Relaxed structures from a DFT study of interstitial O near the interface of amorphous Al2O3 on amorphous InGa3Zn2O8

They can include metastable forms and reference structures, such as a clean host or a free molecule. Learned potentials proposed many of the starting structures, and made any amorphous part.

A periodic cell (Al52Ga30In10O159Zn20, charge -1, net moment 1 μB), relaxed in r2SCAN:
271
Lattice="11 0 0 0 11 0 0 0 25.3497" pbc="T T T"
Al 6.683 8.222 0.068
O 7.928 9.512 0.097
Ga 8.338 3.917 0.242
O 0.302 9.905 0.278
In 2.37 3.833 0.434
O 5.375 6.94 0.366
Zn 3.514 0.749 0.615
Zn 7.518 0.35 0.82
Ga 9.597 9.146 0.876
Ga 5.393 5.065 1.011
Ga 3.25 7.179 0.986
O 5.703 3.143 1.223
O 3.542 5.34 1.215
O 8.876 5.447 1.221
O 1.423 7.705 1.183
In 10.896 6.197 1.335
O 8.927 2.8 1.577
O 3.345 10.11 1.617
O 2.927 2.272 1.701
O 0.286 0.956 1.774
Zn 10.857 2.818 1.792
Zn 1.503 9.629 1.923
O 6.85 8.115 2.115
O 9.78 7.855 2.244
O 8.913 10.601 2.151
O 0.733 4.423 2.34
O 6.065 0.348 2.365
Ga 6.01 2.175 2.71
O 3.759 7.704 2.7
O 5.918 5.598 2.755
Zn 8.182 6.585 2.753
Ga 4.467 10.435 3
Zn 8.696 3.801 3.19
Ga 5.483 7.425 3.239
Ga 10.233 0.38 3.251
Ga 2.849 2.107 3.497
In 7.556 9.692 3.554
O 0.365 9.816 3.559
O 0.749 6.72 3.768
O 7.327 2.573 3.864
O 4.628 2.701 3.909
O 3.257 0.395 4.051
Ga 1.194 4.833 4.086
Zn 4.777 4.766 4.065
Ga 10.472 8.08 4.076
O 10.022 2.009 4.2
O 8.608 5.352 4.225
Zn 2.603 7.214 4.221
O 5.498 9.444 4.157
O 1.749 2.948 4.635
O 8.642 8.226 4.596
O 3.002 5.298 4.71
Zn 1.852 10.327 4.772
O 8.783 10.858 4.898
O 5.276 7.156 5.079
Ga 8.279 1.643 5.174
O 2.82 8.691 5.452
Ga 5.334 2.484 5.662
O 5.847 4.256 5.719
Zn 10.755 2.866 5.838
O 0.435 4.731 5.808
Ga 4.707 8.81 5.903
O 6.573 1.18 5.957
O 10.847 8.254 5.985
In 7.814 5.069 6.151
O 8.73 2.974 6.464
Zn 4.83 6.022 6.521
In 9.092 9.352 6.526
O 1.122 10.587 6.5
In 2.367 4.135 6.631
O 3.846 2.359 6.806
Zn 10.867 6.327 6.851
O 4.689 10.434 6.883
Ga 1.485 8.699 6.96
O 7.065 9.107 7.082
Zn 2.189 0.959 7.159
Ga 6.525 10.871 7.333
O 1.014 2.559 7.412
O 9.158 5.913 7.448
O 1.591 6.859 7.449
O 6.415 5.989 7.662
O 4.432 7.974 7.682
O 8.542 0.304 7.845
O 3.776 5.076 7.815
In 8.045 2.296 8.448
O 9.858 9.151 8.541
Ga 3.998 9.774 8.55
O 6.122 1.219 8.642
Ga 4.441 1.923 8.55
O 2.229 9.191 8.625
In 6.317 7.825 8.749
Zn 2.98 6.829 8.806
O 3.203 0.627 8.875
Ga 5.476 4.843 8.963
Ga 0.394 2.627 9.178
O 7.151 4.027 9.197
Zn 8.788 5.205 9.216
O 9.685 3.233 9.47
Ga 9.517 10.792 9.51
O 5.56 9.681 9.603
O 0.128 0.81 9.661
O 4.526 3.298 9.733
O 1.623 3.913 9.782
Zn 1.638 10.652 9.837
O 4.88 6.341 9.942
Ga 9.566 7.949 9.905
O 7.863 7.221 9.999
O 10.25 6.279 10.161
O 8.236 0.935 10.445
Zn 6.347 0.239 10.506
Ga 3.067 3.366 10.842
O 2.272 6.881 10.76
O 9.816 9.45 11.041
In 0.79 5.382 11.132
O 2.756 9.826 11.164
O 2.446 1.806 11.543
In 9.134 2.523 11.58
Ga 4.311 6.431 11.715
Zn 7.757 6.268 11.755
O 10.968 3.509 11.936
O 5.309 0.987 11.98
Ga 2.151 8.339 11.96
O 8.241 4.437 12.143
O 3.491 4.707 12.055
Zn 3.548 0.228 12.223
O 6.003 6.896 12.398
O 10.272 1.103 12.849
Ga 1.068 1.525 12.772
Ga 9.81 9.07 12.847
O 3.493 7.566 13.016
O 8.466 7.779 13.007
O 0.603 8.299 13.042
O 0.589 5.608 13.271
Ga 6.135 1.822 13.357
O 1.96 0.04 13.47
Ga 6.698 8.222 13.519
O 7.987 2.077 13.582
O 5.964 3.642 13.641
Al 0.017 4.008 13.647
Al 7.808 4.037 13.811
Zn 4.105 4.149 13.754
O 6.572 10.019 13.772
O 1.241 2.818 14.073
Al 0.687 7.008 14.281
O 9.695 10.003 14.437
Ga 9.431 0.928 14.574
O 9.531 3.985 14.601
O 7.487 5.562 14.789
Al 3.731 7.499 14.83
O 4.203 5.7 15.026
O 5.502 1.347 15.096
O 5.767 7.603 15.099
O 3.353 9.288 15.125
Al 2.007 10.471 15.105
O 2.085 6.763 15.272
Al 6.471 10.837 15.296
O 10.335 7.252 15.35
O 3.29 3.417 15.492
Al 5.876 5.775 15.62
Al 8.765 6.474 15.717
Al 1.445 2.49 15.839
O 8.06 0.365 15.91
O 10.536 1.877 15.927
Al 2.559 5.109 15.893
Al 9.96 8.978 15.934
O 2.299 0.937 16.042
O 0.688 9.654 16.039
Al 4.798 2.681 16.145
O 8.276 8.197 16.095
O 0.865 4.261 16.153
Al 9.859 3.558 16.4
O 5.834 4.107 16.476
O 5.752 9.81 16.517
Al 6.598 8.208 16.724
Al 4.083 9.367 16.739
O 9.02 5.171 16.936
O 8.136 2.862 16.965
O 4.106 7.658 17.045
O 6.713 6.361 17.18
Al 7.351 4.408 17.368
Al 8.04 1.2 17.474
O 2.702 5.308 17.64
O 4.375 1.941 17.657
O 2.954 10.196 17.689
O 1.609 2.512 17.818
Al 1.188 9.617 17.767
Al 2.746 1.02 17.923
O 10.247 9.101 18.12
O 10.36 3.448 18.236
Al 1.238 4.334 18.23
Al 2.942 6.981 18.176
O 1.471 7.953 18.236
O 6.605 0.629 18.342
O 9.415 0.789 18.513
O 6.908 8.544 18.452
O 0.958 0.182 18.611
Al 10.987 1.787 18.564
O 0.182 5.728 18.589
Al 7.31 6.836 18.924
Al 9.532 5.049 18.964
Al 10.819 7.432 18.954
O 7.558 4.778 19.097
O 9.054 6.86 19.097
Al 5.198 1.582 19.217
Al 6.451 10.077 19.355
Al 9.506 10.214 19.368
O 3.474 0.947 19.682
O 4.838 9.344 19.739
O 3.509 6.827 19.827
O 1.936 4.244 20.051
O 6.028 6.462 20.107
O 5.991 2.94 20.17
O 0.527 1.875 20.279
O 7.997 10.021 20.26
Al 1.059 0.123 20.489
O 5.771 0.481 20.63
Al 6.208 4.727 20.558
O 2.221 9.733 20.637
O 9.825 4.702 20.698
O 0.256 7.502 20.678
Al 4.972 7.824 20.71
Al 3.888 10.508 20.705
Al 2.964 5.492 20.824
O 10.504 10.301 20.785
Al 1.347 3.048 21.238
Al 6.603 1.825 21.515
O 4.419 4.672 21.47
Al 0.071 5.849 21.551
Al 1.811 8.135 21.564
O 6.287 8.502 21.796
O 1.834 6.236 21.95
Al 7.641 9.537 21.94
O 8.277 2.349 22.014
O 3.68 8.127 21.987
O 7.219 4.927 22.09
O 2.743 2.447 22.24
Al 8.907 4.231 22.171
O 1.075 0.379 22.279
O 0.46 3.982 22.419
O 4.007 10.905 22.54
Al 10.684 10.164 22.603
Al 4.161 3.407 22.698
O 9.15 9.043 22.726
O 9.779 6.055 22.767
O 7.14 0.086 22.865
O 5.656 2.477 22.868
Al 2.545 0.82 23.031
O 0.881 8.825 23.035
Al 8.474 1.321 23.49
Al 6.673 5.776 23.567
O 5.019 6.345 23.587
Al 9.251 7.481 23.595
Al 4.303 7.964 23.608
Al 5.459 10.758 23.619
O 10.001 0.474 23.883
O 9.27 3.795 23.956
Al 0.031 3.989 24.094
O 7.62 7.118 24.232
O 5.458 9.139 24.355
O 4.041 3.483 24.459
O 2.099 0.611 24.68
O 2.89 7.971 24.651
Al 5.739 2.592 24.772
Al 1.071 8.367 24.774
O 5.155 0.87 24.944
O 7.535 1.882 24.894
O 6.645 4.507 24.851
O 0.876 5.198 25.035
O 10.317 7.714 24.972
O 0.507 2.616 25.112
Al 0.4 0.76 25.259

A periodic cell (Al52Ga30In10O159Zn20, charge -1, net moment 1 μB), relaxed in r2SCAN:
271
Lattice="11 0 0 0 11 0 0 0 25.3497" pbc="T T T"
Ga 8.323 3.973 0.239
O 7.841 9.418 0.178
O 0.269 9.895 0.318
In 2.413 3.865 0.4
Zn 3.488 0.735 0.622
O 5.432 7.09 0.574
Zn 7.421 0.28 0.843
Ga 9.552 9.116 0.931
Ga 5.431 5.151 0.981
Ga 3.35 7.26 0.989
O 5.688 3.167 1.199
O 3.575 5.393 1.155
O 8.877 5.502 1.195
O 1.465 7.711 1.189
In 10.918 6.212 1.32
O 8.931 2.854 1.564
O 2.902 2.294 1.692
O 3.335 10.11 1.653
O 0.254 0.974 1.786
Zn 10.873 2.853 1.759
Zn 1.488 9.614 1.947
O 8.869 10.571 2.192
O 6.006 0.374 2.339
O 9.837 7.845 2.302
O 0.707 4.465 2.384
O 6.988 8.053 2.522
Ga 5.994 2.195 2.681
O 5.904 5.508 2.789
Zn 8.239 6.561 2.787
O 3.786 7.737 2.761
Ga 4.456 10.443 3.046
Ga 10.201 0.395 3.245
Zn 8.708 3.776 3.211
Ga 5.497 7.315 3.25
Ga 2.814 2.119 3.487
O 0.359 9.839 3.597
In 7.56 9.671 3.716
O 7.301 2.567 3.871
O 4.611 2.678 3.918
O 0.805 6.758 3.854
O 3.198 0.417 4.055
Zn 4.735 4.707 4.053
Ga 1.196 4.878 4.119
Ga 10.523 8.099 4.125
O 10.011 2.043 4.199
O 8.657 5.331 4.252
Zn 2.657 7.247 4.275
O 5.495 9.645 4.322
O 1.742 2.982 4.652
O 3.017 5.306 4.756
O 8.769 8.274 4.764
Zn 1.824 10.357 4.812
O 8.813 10.898 4.947
O 5.261 7.223 5.106
Ga 8.285 1.674 5.185
O 2.821 8.735 5.517
Ga 5.352 2.483 5.658
O 5.849 4.263 5.729
Zn 10.776 2.88 5.84
O 0.47 4.76 5.875
Ga 4.709 8.875 5.929
O 6.607 1.218 6.025
O 10.926 8.233 6.086
In 7.834 5.071 6.161
O 8.755 2.998 6.478
Zn 4.863 6.024 6.494
In 2.409 4.104 6.639
In 9.164 9.407 6.598
O 1.107 10.614 6.553
O 3.873 2.361 6.827
Zn 10.915 6.347 6.892
Ga 1.526 8.747 7.017
O 4.705 10.466 6.972
O 7.114 9.138 7.133
Zn 2.215 0.96 7.203
O 1.032 2.56 7.424
Ga 6.547 10.886 7.37
O 9.199 5.921 7.45
O 1.618 6.88 7.525
O 6.439 6.008 7.657
O 4.447 8.001 7.726
O 3.8 5.107 7.811
O 8.599 0.319 7.884
In 8.074 2.304 8.459
Ga 4.481 1.919 8.569
O 9.911 9.168 8.59
Ga 4.028 9.781 8.626
O 6.16 1.22 8.692
O 2.248 9.216 8.676
Zn 3.067 6.814 8.831
In 6.353 7.844 8.754
O 3.223 0.649 8.92
Ga 5.504 4.853 8.958
Ga 0.414 2.642 9.193
O 7.18 4.048 9.18
Zn 8.825 5.215 9.23
O 9.706 3.251 9.479
Ga 9.548 10.808 9.559
O 0.155 0.833 9.707
O 4.548 3.317 9.729
O 5.591 9.671 9.668
O 1.651 3.921 9.787
O 4.885 6.343 9.943
Ga 9.594 7.958 9.94
Zn 1.671 10.693 9.899
O 7.897 7.204 9.995
O 10.298 6.29 10.155
Zn 6.382 0.236 10.55
O 8.262 0.946 10.475
Ga 3.091 3.358 10.847
O 2.307 6.889 10.763
In 0.822 5.385 11.148
O 9.818 9.459 11.075
O 2.802 9.826 11.184
O 2.463 1.8 11.549
In 9.155 2.53 11.6
Ga 4.314 6.431 11.727
Zn 7.767 6.271 11.766
O 10.988 3.517 11.945
O 5.319 1.003 11.991
Ga 2.171 8.346 11.978
O 8.25 4.441 12.137
O 3.497 4.706 12.058
Zn 3.573 0.231 12.261
O 6.01 6.904 12.385
Ga 1.079 1.519 12.776
O 10.283 1.101 12.858
Ga 9.816 9.069 12.877
O 3.5 7.558 13.034
O 8.469 7.779 13.012
O 0.615 8.298 13.044
O 0.611 5.612 13.278
Ga 6.147 1.833 13.368
O 1.968 0.031 13.471
Ga 6.699 8.223 13.522
O 7.998 2.085 13.584
O 5.973 3.652 13.632
Al 0.041 4.012 13.663
Al 7.818 4.042 13.808
Zn 4.11 4.144 13.76
O 6.573 10.02 13.764
O 1.26 2.811 14.069
Al 0.696 7.013 14.292
O 9.702 10.002 14.458
Ga 9.437 0.926 14.584
O 9.54 3.986 14.59
O 7.492 5.565 14.778
Al 3.739 7.498 14.856
O 4.205 5.696 15.026
O 5.503 1.346 15.095
O 5.771 7.598 15.096
O 3.368 9.293 15.126
Al 2.017 10.467 15.112
O 2.089 6.764 15.284
Al 6.47 10.831 15.294
O 10.338 7.254 15.35
O 3.295 3.413 15.492
Al 5.881 5.768 15.614
Al 8.767 6.475 15.713
Al 1.451 2.487 15.837
O 8.056 0.365 15.903
O 10.543 1.877 15.922
Al 2.558 5.103 15.89
O 2.306 0.938 16.038
Al 9.967 8.976 15.963
O 0.701 9.646 16.038
Al 4.798 2.675 16.15
O 0.862 4.259 16.125
O 8.278 8.195 16.095
Al 9.86 3.557 16.391
O 5.838 4.1 16.464
O 5.757 9.798 16.511
Al 6.605 8.201 16.727
Al 4.089 9.366 16.749
O 9.02 5.167 16.921
O 8.138 2.855 16.95
O 4.09 7.649 17.024
O 6.714 6.353 17.17
Al 7.356 4.4 17.355
Al 8.025 1.195 17.471
O 2.692 5.296 17.635
O 4.375 1.936 17.657
O 2.948 10.197 17.681
O 1.607 2.513 17.808
Al 1.195 9.614 17.766
Al 2.746 1.02 17.922
O 10.238 9.097 18.092
O 10.361 3.448 18.221
Al 1.227 4.33 18.232
Al 2.93 6.971 18.163
O 1.464 7.949 18.234
O 6.596 0.604 18.331
O 9.412 0.791 18.491
Al 10.981 1.785 18.544
O 6.898 8.525 18.457
O 0.944 0.183 18.597
O 0.172 5.728 18.566
Al 7.303 6.818 18.926
Al 10.811 7.424 18.948
Al 9.526 5.043 18.959
O 7.565 4.764 19.08
O 9.048 6.854 19.093
Al 5.201 1.551 19.214
Al 9.506 10.219 19.344
Al 6.435 10.053 19.37
O 3.469 0.934 19.674
O 4.795 9.331 19.68
O 3.507 6.802 19.805
O 1.896 4.243 20.045
O 6.032 2.893 20.145
O 6.011 6.425 20.086
O 8.007 10.043 20.233
O 0.506 1.873 20.264
Al 1.028 0.126 20.481
Al 6.197 4.685 20.528
O 5.771 0.445 20.625
O 2.17 9.733 20.603
O 9.831 4.688 20.688
O 0.248 7.484 20.672
Al 4.954 7.804 20.666
Al 3.846 10.47 20.684
Al 2.967 5.467 20.804
O 10.487 10.289 20.775
Al 1.327 3.038 21.232
O 4.404 4.575 21.371
Al 6.621 1.789 21.505
Al 0.083 5.825 21.547
Al 1.786 8.137 21.547
O 6.303 8.533 21.656
O 1.847 6.228 21.936
O 3.646 8.19 21.917
Al 7.65 9.547 21.904
O 8.293 2.316 22.02
O 7.229 4.869 22.041
O 2.714 2.438 22.234
Al 8.912 4.19 22.156
O 1.042 0.38 22.273
O 0.443 3.967 22.42
O 3.962 10.923 22.499
Al 10.668 10.161 22.602
Al 4.161 3.374 22.659
O 9.137 9.041 22.726
O 9.808 6.039 22.77
O 7.13 0.075 22.851
O 5.657 2.443 22.852
Al 2.51 0.818 23.03
O 0.862 8.819 23.039
O 5.022 6.344 23.366
Al 8.458 1.31 23.516
Al 6.616 5.754 23.465
Al 4.256 7.885 23.521
Al 9.266 7.466 23.575
Al 5.414 10.772 23.554
O 9.983 0.454 23.901
O 9.255 3.779 23.958
Al 0.018 3.974 24.098
O 7.599 7.097 24.103
O 5.423 9.116 24.189
O 4.036 3.457 24.421
O 2.893 7.971 24.629
O 2.072 0.576 24.681
Al 5.719 2.569 24.771
O 6.633 4.55 24.831
Al 1.072 8.376 24.788
O 5.115 0.842 24.919
O 7.502 1.839 24.915
O 0.871 5.18 25.037
O 10.297 7.715 24.987
O 0.507 2.604 25.112
Al 6.618 8.19 25.166
Al 0.375 0.745 25.273

A periodic cell (Al52Ga30In10O159Zn20, charge -2), relaxed in r2SCAN:
271
Lattice="11 0 0 0 11 0 0 0 25.3497" pbc="T T T"
Ga 8.254 4.503 0.173
O 7.956 9.164 0.187
O 0.347 9.899 0.29
In 2.422 3.775 0.367
Al 7.095 7.572 0.422
O 5.427 6.877 0.452
Zn 7.266 0.013 0.582
Zn 3.588 0.671 0.686
Ga 3.484 7.223 0.897
Ga 9.668 9.113 0.905
Ga 5.355 5.02 0.987
O 8.148 6.133 1.077
O 5.717 3.108 1.2
O 3.502 5.336 1.207
O 1.605 7.769 1.171
In 0.151 6.288 1.395
O 8.992 3.525 1.509
O 0.193 1.04 1.743
O 2.902 2.252 1.712
Zn 10.79 2.899 1.748
O 3.274 10.191 1.848
Zn 1.463 9.635 1.946
O 8.998 10.499 2.126
O 6.262 0.259 2.237
O 9.964 7.792 2.266
O 0.644 4.498 2.428
O 6.894 8.061 2.359
Ga 6.034 2.013 2.616
O 3.902 7.761 2.682
O 5.851 5.396 2.808
Zn 8.318 6.779 3.05
Ga 10.217 0.381 3.222
Zn 8.423 3.956 3.23
Ga 5.546 7.19 3.251
Ga 2.8 2.021 3.497
In 7.444 9.835 3.472
Ga 3.97 9.975 3.506
O 0.364 9.851 3.608
O 7.322 2.503 3.824
O 4.645 2.514 3.887
O 0.836 6.784 3.858
Zn 4.695 4.547 4.028
Ga 1.224 4.882 4.13
Ga 10.527 8.152 4.111
O 10.044 1.996 4.198
Zn 2.699 7.236 4.178
O 2.952 0.404 4.284
O 8.568 5.394 4.382
O 5.557 9.773 4.402
O 8.664 8.299 4.508
O 1.806 3.036 4.631
O 3.059 5.347 4.75
O 8.751 10.874 4.903
O 3.12 8.909 5.001
O 5.388 7.217 5.101
Zn 1.629 10.216 5.067
Ga 8.308 1.658 5.163
Ga 5.343 2.391 5.64
O 5.801 4.186 5.733
Zn 10.757 2.895 5.816
O 0.48 4.757 5.862
O 10.774 8.3 6.023
Ga 4.847 8.87 5.958
O 6.651 1.22 6.098
In 7.74 5.033 6.281
Zn 4.761 6 6.411
O 8.774 2.952 6.489
In 8.987 9.359 6.455
In 2.403 4.022 6.607
O 3.868 2.322 6.823
Zn 10.834 6.338 6.799
O 0.988 10.571 6.783
O 4.66 10.488 6.995
O 7 9.094 7.1
Zn 2.221 0.918 7.22
O 1.016 2.524 7.408
Ga 6.491 10.865 7.42
O 9.139 5.922 7.492
O 6.312 6.031 7.627
Ga 0.889 8.858 7.625
O 4.337 8.028 7.695
O 3.691 5.137 7.774
O 1.325 7.051 7.753
O 8.578 0.185 7.949
In 8.074 2.247 8.461
O 10.109 9.09 8.514
Ga 4.492 1.922 8.564
Ga 3.941 9.772 8.615
O 6.16 1.214 8.733
Zn 2.935 6.836 8.788
In 6.239 7.812 8.794
O 3.224 0.681 8.933
Ga 5.445 4.855 8.916
O 2.174 9.297 8.909
O 7.148 4.036 9.027
Ga 0.405 2.632 9.175
Zn 8.833 5.159 9.245
O 9.696 3.237 9.483
O 5.559 9.689 9.625
Ga 9.582 10.802 9.587
O 0.165 0.841 9.745
O 4.515 3.334 9.705
O 1.623 3.896 9.816
O 4.882 6.331 9.938
Ga 9.595 7.917 9.887
O 7.87 7.27 9.959
Zn 1.799 10.872 10.123
O 10.218 6.254 10.273
O 8.272 0.961 10.484
Zn 6.376 0.227 10.566
O 2.318 6.862 10.803
Ga 3.072 3.32 10.853
O 9.782 9.444 11.009
In 0.807 5.365 11.191
O 2.92 9.83 11.301
O 2.453 1.714 11.498
In 9.198 2.539 11.627
Zn 7.772 6.292 11.727
Ga 4.293 6.412 11.72
O 5.34 1.022 12.019
O 10.996 3.531 12.045
Ga 2.203 8.34 11.988
O 8.216 4.442 12.093
O 3.517 4.657 12.061
Zn 3.643 0.213 12.411
O 6.004 6.909 12.362
O 10.299 1.04 12.833
Ga 1.085 1.473 12.771
Ga 9.816 9.072 12.841
O 8.463 7.796 12.98
O 0.61 8.306 13.015
O 3.506 7.53 13.062
O 0.687 5.621 13.302
Ga 6.187 1.841 13.393
O 1.996 0.015 13.518
Ga 6.69 8.215 13.515
O 8.034 2.083 13.579
O 6.002 3.656 13.652
Al 0.161 4.028 13.815
Zn 4.134 4.138 13.774
Al 7.845 4.068 13.785
O 6.562 10.015 13.766
O 1.371 2.745 14.024
Al 0.728 7.037 14.29
O 9.706 9.993 14.434
Ga 9.453 0.918 14.576
O 9.543 3.986 14.569
O 7.509 5.583 14.762
Al 3.764 7.506 14.881
O 4.213 5.694 15.037
O 5.525 1.343 15.109
O 5.789 7.593 15.102
O 3.414 9.295 15.167
Al 2.063 10.464 15.164
O 2.106 6.803 15.31
O 10.352 7.261 15.331
Al 6.48 10.816 15.306
O 3.323 3.417 15.514
Al 5.899 5.77 15.615
Al 8.783 6.479 15.711
Al 1.514 2.498 15.806
O 8.072 0.358 15.9
O 10.574 1.885 15.883
O 0.852 4.276 15.855
Al 2.552 5.117 15.87
Al 9.986 8.982 15.939
O 0.708 9.659 16.042
O 2.346 0.953 16.058
O 8.307 8.202 16.098
Al 4.821 2.672 16.174
Al 9.856 3.546 16.363
O 5.861 4.102 16.467
O 5.783 9.777 16.522
Al 6.644 8.2 16.751
Al 4.124 9.343 16.819
O 8.156 2.84 16.949
O 9.041 5.16 16.902
O 4.111 7.617 17.046
O 6.753 6.35 17.161
Al 7.383 4.393 17.349
Al 8.021 1.175 17.484
O 2.654 5.276 17.623
O 4.409 1.928 17.679
O 2.941 10.2 17.665
O 1.636 2.574 17.775
Al 1.201 9.623 17.782
Al 2.771 1.027 17.934
O 10.274 9.114 18.113
O 10.404 3.469 18.181
Al 2.931 6.95 18.172
O 1.482 7.947 18.213
O 6.621 0.555 18.354
Al 1.267 4.328 18.361
O 9.448 0.813 18.466
Al 0.003 1.804 18.517
O 6.939 8.504 18.481
O 0.973 0.227 18.573
O 0.198 5.731 18.553
Al 9.55 5.049 18.946
Al 7.325 6.801 18.94
Al 10.835 7.433 18.94
O 7.607 4.752 19.067
O 9.077 6.851 19.081
Al 5.244 1.489 19.231
Al 9.545 10.255 19.346
Al 6.452 9.96 19.501
O 4.746 9.306 19.586
O 3.481 0.912 19.681
O 3.5 6.773 19.818
O 6 6.375 20.042
O 6.113 2.833 20.14
O 1.893 4.265 20.113
O 0.53 1.911 20.24
O 8.079 10.116 20.249
Al 1.065 0.169 20.471
Al 6.219 4.637 20.508
O 5.783 0.396 20.643
O 0.305 7.491 20.649
Al 4.96 7.779 20.634
O 2.141 9.742 20.551
O 9.884 4.692 20.664
Al 3.836 10.406 20.69
O 10.53 10.326 20.771
Al 3.018 5.459 20.87
Al 1.307 3.042 21.287
O 4.429 4.474 21.318
O 6.379 8.624 21.384
Al 6.691 1.737 21.521
Al 0.128 5.853 21.523
Al 1.83 8.166 21.53
O 3.678 8.331 21.86
Al 7.696 9.566 21.911
O 7.258 4.864 21.989
O 1.885 6.247 21.968
O 8.359 2.346 22.071
Al 8.952 4.249 22.158
O 1.07 0.426 22.267
O 2.703 2.476 22.272
O 0.402 3.966 22.457
O 3.952 10.99 22.468
Al 10.709 10.18 22.589
Al 4.203 3.334 22.656
O 9.85 6.095 22.705
O 9.181 9.053 22.729
O 7.174 0.106 22.808
O 5.693 2.402 22.846
O 5.037 6.425 23.001
O 0.921 8.859 23.017
Al 2.529 0.848 23.053
Al 6.554 5.777 23.363
Al 8.499 1.293 23.531
Al 4.374 7.957 23.465
Al 5.401 10.781 23.521
Al 9.289 7.474 23.577
O 10.035 0.447 23.899
O 9.225 3.981 24.011
Al 10.989 4.02 24.136
O 7.649 6.977 24.053
O 5.447 9.174 24.086
O 4.067 3.458 24.417
O 2.962 7.913 24.557
O 2.129 0.617 24.719
O 6.533 4.491 24.71
Al 1.168 8.373 24.742
Al 5.83 2.555 24.759
O 5.152 0.843 24.921
O 7.559 1.733 24.935
O 10.41 7.671 24.963
O 0.505 2.625 25.092
O 0.873 5.185 25.094
Al 0.408 0.765 25.262
